Relaxed point defects in PdIn2Ba4O8 (I4/mmm)

Each is one defect in a periodic cell, named by the atoms that it adds and removes. Nearby atoms may have rearranged, and its site needn't be the most stable one. Unless it was free, the lattice is the bulk crystal's, which may come from another functional.

One interstitial He atom (Ba8HeIn4O16Pd2, net moment 0.5 μB), relaxed in r2SCAN with the lattice free:
31
Lattice="-4.1863 4.1863 0 -10.4657 10.4657 -14.6043 -14.6525 6.279 -14.6043" pbc="T T T"
Pd -25.118 16.745 -29.131
O -23.024 16.745 -25.451
O -25.118 18.838 -25.503
Ba -22.934 14.652 -23.297
O -20.931 12.717 -22.978
O -22.866 14.652 -20.68
O -18.996 14.652 -20.68
Ba -16.745 12.468 -20.361
Ba -20.931 12.65 -20.361
In -18.836 14.652 -18.599
O -16.745 10.466 -18.155
O -18.838 12.559 -18.207
O -14.652 12.559 -18.208
Ba -16.745 12.56 -16.407
O -14.652 8.373 -14.533
O -16.745 10.466 -14.521
Pd -14.652 10.466 -14.527
O -12.559 10.466 -14.523
O -14.652 12.559 -14.531
Ba -12.558 8.373 -12.647
Ba -12.559 12.559 -12.647
O -10.465 8.373 -10.801
O -12.559 10.466 -10.846
In -10.466 6.282 -10.455
In -10.465 10.464 -10.455
Ba -8.463 4.186 -8.693
O -10.466 6.121 -8.374
He -6.279 4.187 -7.225
In -4.188 4.187 -3.994
O -6.279 4.187 -3.649
Ba -2.093 2.093 -1.803
